Relaxed structures: Al0.1875Ga0.8125N/In0.125Al0.125Ga0.75N on Al0.1875Ga0.8125N(10−10)

Each layer is strained to the substrate's lattice, and an alloy is one quasirandom cell.

Bulk In0.125Al0.125Ga0.75N, strained in its (10-10) plane (2 Al, 12 Ga, 2 In and 16 N atoms), relaxed in r2SCAN+rVV10:
32
Lattice="10.284 0 0 0 6.334 0 0 -3.167 5.6355" pbc="T T T"
N 0.608 1.677 0.833
Al 3.875 1.588 0.917
N 5.748 1.594 0.901
Ga 8.957 1.599 0.936
N 0.766 4.662 0.875
Ga 3.885 4.733 0.924
N 5.834 4.745 0.915
In 8.953 4.74 0.917
In 1.318 0.031 1.916
N 3.426 0.033 1.875
Ga 6.371 0.025 1.887
Ga 1.319 3.148 1.876
N 3.27 3.118 1.869
Ga 6.375 3.146 1.895
N 8.314 0.1 1.953
N 8.294 3.071 1.964
N 5.756 3.183 3.745
Ga 8.998 3.168 3.744
Ga 3.873 -0.021 3.776
N 5.798 -0.014 3.756
Ga 8.954 0.001 3.767
N 0.688 3.203 3.758
Ga 3.824 3.179 3.757
N 0.613 -0.034 3.886
N 8.3 1.598 4.58
Al 1.264 -1.576 4.715
Ga 6.414 -1.591 4.701
N 8.351 -1.595 4.711
Ga 1.308 1.578 4.692
N 3.251 1.576 4.698
Ga 6.381 1.593 4.668
N 3.172 -1.585 4.759

A superlattice of the two layers (10 Al, 50 Ga, 4 In and 64 N atoms), relaxed in r2SCAN:
128
Lattice="10.284 0 0 0 6.334 0 0 0 22.2359" pbc="T T T"
N 0.705 1.57 0.913
Ga 3.809 1.585 0.88
N 5.761 1.581 0.872
Ga 9.018 1.58 0.891
Ga 3.822 4.745 0.9
N 5.769 4.751 0.885
Ga 9.008 4.751 0.922
N 0.684 4.756 0.975
Al 1.273 0.003 1.823
N 3.16 -0.001 1.804
Ga 6.413 0.003 1.797
N 8.361 0.007 1.811
Al 1.28 3.157 1.812
Ga 6.403 3.162 1.801
N 8.354 3.157 1.806
N 3.176 3.163 1.852
N 0.667 0.001 3.607
Ga 8.996 0 3.637
N 0.662 3.163 3.596
Al 3.833 3.166 3.633
N 5.728 3.167 3.628
Ga 8.998 3.165 3.631
Ga 3.84 6.333 3.632
N 5.785 6.333 3.629
Ga 1.288 1.584 4.549
N 3.238 1.617 4.536
Ga 6.405 1.59 4.547
N 8.359 1.586 4.541
Ga 1.286 4.747 4.548
N 3.238 4.715 4.541
Ga 6.406 4.743 4.551
N 8.362 4.747 4.55
N 0.693 1.578 6.41
Ga 3.827 1.581 6.394
N 5.773 1.583 6.381
Ga 9.013 1.582 6.358
N 0.691 4.756 6.415
Ga 3.827 4.752 6.405
N 5.777 4.752 6.391
Ga 9.009 4.753 6.38
Al 1.283 0.003 7.294
Ga 6.409 0.005 7.308
N 8.359 0.014 7.271
Al 1.275 3.164 7.273
N 3.162 3.162 7.315
Ga 6.418 3.163 7.298
N 8.364 3.154 7.265
N 3.179 0.005 7.36
N 0.671 3.163 9.047
N 0.671 0.005 9.084
Al 3.831 0.016 9.148
N 5.719 0.019 9.132
Ga 9.001 0.021 9.095
Ga 3.838 3.149 9.146
Ga 8.999 3.149 9.089
N 5.776 3.152 9.129
N 8.3 4.753 9.878
Ga 1.285 1.601 10.032
Ga 1.328 4.734 9.988
N 3.276 4.785 10.046
Ga 6.373 4.758 10.025
N 3.249 1.545 10.122
Ga 6.403 1.58 10.073
N 8.355 1.584 10.067
N 0.595 1.694 11.836
N 0.77 4.651 11.81
Al 3.889 1.587 11.921
N 5.762 1.596 11.912
Ga 8.951 1.602 11.928
Ga 3.891 4.74 11.909
N 5.844 4.747 11.911
In 8.954 4.737 11.868
In 1.312 0.021 12.874
N 3.422 0.033 12.865
Ga 6.382 0.022 12.882
N 8.327 0.089 12.936
N 3.275 3.124 12.851
N 8.301 3.082 12.95
Ga 1.324 3.161 12.856
Ga 6.383 3.152 12.892
N 0.694 3.209 14.738
Ga 3.829 3.18 14.738
N 5.763 3.183 14.736
Ga 9.006 3.17 14.731
N 5.802 6.322 14.744
Ga 8.969 0 14.755
Ga 3.873 6.317 14.758
N 0.627 6.299 14.861
N 8.315 1.597 15.576
Ga 1.309 1.582 15.676
N 3.252 1.58 15.677
Ga 6.393 1.592 15.653
Ga 6.42 4.745 15.683
N 8.359 4.74 15.7
Al 1.273 4.758 15.698
N 3.178 4.75 15.731
N 0.766 1.503 17.501
Ga 3.89 1.57 17.533
N 5.844 1.579 17.533
N 0.619 4.837 17.455
Al 3.876 4.755 17.516
N 5.751 4.759 17.511
In 8.952 1.571 17.562
Ga 8.97 4.762 17.557
N 3.425 3.206 18.469
Ga 6.379 3.198 18.498
Ga 1.324 6.315 18.49
N 3.275 6.283 18.46
Ga 6.379 6.306 18.502
In 1.316 3.198 18.566
N 8.324 3.279 18.598
N 8.298 6.22 18.6
Ga 3.829 6.331 20.339
N 5.768 6.333 20.348
N 0.68 0.03 20.369
Ga 3.878 3.163 20.361
N 5.811 3.167 20.362
Ga 8.956 3.186 20.42
Ga 8.998 6.313 20.384
N 0.609 3.135 20.551
Al 1.264 1.568 21.334
N 3.157 1.585 21.262
Ga 6.417 1.573 21.279
N 8.359 1.568 21.299
N 3.214 4.744 21.281
Ga 6.415 4.76 21.292
N 8.36 4.766 21.347
Ga 1.271 4.765 21.352
